Relaxed crystal structures

LaRh3B (Pm-3m), relaxed in LDA:
{"group": "Pm-3m", "cell": {"a": 4.191}, "sites": [["La", "1a", 0, 0, 0], ["Rh", "3c", 0, 0.5, 0.5], ["B", "1b", 0.5, 0.5, 0.5]]}

LaRh2Be3 (P6/mmm), relaxed in LDA:
{"group": "P6/mmm", "cell": {"a": 5.244, "c": 3.503}, "sites": [["La", "1a", 0, 0, 0], ["Rh", "2c", "1/3", "2/3", 0], ["Be", "3g", 0.5, 0, 0.5]]}

LaRh2PtB2 (Cmmm), relaxed in r2SCAN:
{"group": "Cmmm", "cell": {"a": 5.507, "b": 9.389, "c": 3.242}, "sites": [["La", "2a", 0, 0, 0], ["Pt", "2c", 0.5, 0, 0.5], ["Rh", "4f", 0.25, 0.25, 0.5], ["B", "4i", 0, 0.3297, 0]]}

La2Rh5PtB4 (Pmmm), relaxed in r2SCAN:
{"group": "Pmmm", "cell": {"a": 5.496, "b": 9.442, "c": 3.193}, "sites": [["La", "1a", 0, 0, 0], ["La", "1f", 0.5, 0.5, 0], ["Pt", "1d", 0.5, 0, 0.5], ["Rh", "1g", 0, 0.5, 0.5], ["Rh", "4z", 0.2492, 0.2499, 0.5], ["B", "2m", 0, 0.3341, 0], ["B", "2o", 0.5, 0.1714, 0]]}

LaRh3SiB (P-6m2), relaxed in LDA:
{"group": "P-6m2", "cell": {"a": 5.489, "c": 3.361}, "sites": [["La", "1a", 0, 0, 0], ["B", "1c", "1/3", "2/3", 0], ["Si", "1e", "2/3", "1/3", 0], ["Rh", "3k", 0.4928, 0.5072, 0.5]]}

La3Rh9SiB5 (P-6m2), relaxed in r2SCAN:
{"group": "P-6m2", "cell": {"a": 5.519, "c": 9.671}, "sites": [["La", "1a", 0, 0, 0], ["La", "2g", 0, 0, 0.3364], ["B", "1c", "1/3", "2/3", 0], ["Si", "1e", "2/3", "1/3", 0], ["B", "2h", "1/3", "2/3", 0.343], ["B", "2i", "2/3", "1/3", 0.3375], ["Rh", "6n", 0.497, 0.503, 0.1846], ["Rh", "3k", 0.5005, 0.4995, 0.5]]}

La3Rh9SiB5 (P-62m), relaxed in r2SCAN:
{"group": "P-62m", "cell": {"a": 9.57, "c": 3.22}, "sites": [["Si", "1a", 0, 0, 0], ["B", "2c", "1/3", "2/3", 0], ["B", "3f", 0.3429, 0, 0], ["La", "3f", 0.6606, 0, 0], ["Rh", "3g", 0.1786, 0, 0.5], ["Rh", "6k", 0.5037, 0.1663, 0.5]]}

La3Rh9SiB5 (P-62m), relaxed in LDA:
{"group": "P-62m", "cell": {"a": 9.427, "c": 3.185}, "sites": [["Si", "1a", 0, 0, 0], ["B", "2c", "1/3", "2/3", 0], ["B", "3f", 0.3422, 0, 0], ["La", "3f", 0.6607, 0, 0], ["Rh", "3g", 0.1791, 0, 0.5], ["Rh", "6k", 0.504, 0.1663, 0.5]]}

La2Rh5PdB4 (Pmmm), relaxed in r2SCAN:
{"group": "Pmmm", "cell": {"a": 5.483, "b": 9.453, "c": 3.189}, "sites": [["La", "1a", 0, 0, 0], ["La", "1f", 0.5, 0.5, 0], ["Pd", "1d", 0.5, 0, 0.5], ["Rh", "1g", 0, 0.5, 0.5], ["Rh", "4z", 0.2493, 0.2492, 0.5], ["B", "2m", 0, 0.3345, 0], ["B", "2o", 0.5, 0.1759, 0]]}

LaRuRh2Si2 (Imma), relaxed in LDA:
{"group": "Imma", "cell": {"a": 7.009, "b": 9.808, "c": 5.518}, "sites": [["La", "4e", 0, 0.25, 0.2905], ["Ru", "4d", 0.25, 0.25, 0.75], ["Rh", "8f", 0.2821, 0, 0], ["Si", "8h", 0, 0.08, 0.8005]]}

La3Rh6Ir3SiB5 (P-62m), relaxed in r2SCAN:
{"group": "P-62m", "cell": {"a": 9.571, "c": 3.248}, "sites": [["Si", "1a", 0, 0, 0], ["B", "2c", "1/3", "2/3", 0], ["B", "3f", 0.34, 0, 0], ["La", "3f", 0.6596, 0, 0], ["Ir", "3g", 0.1793, 0, 0.5], ["Rh", "6k", 0.5038, 0.1669, 0.5]]}
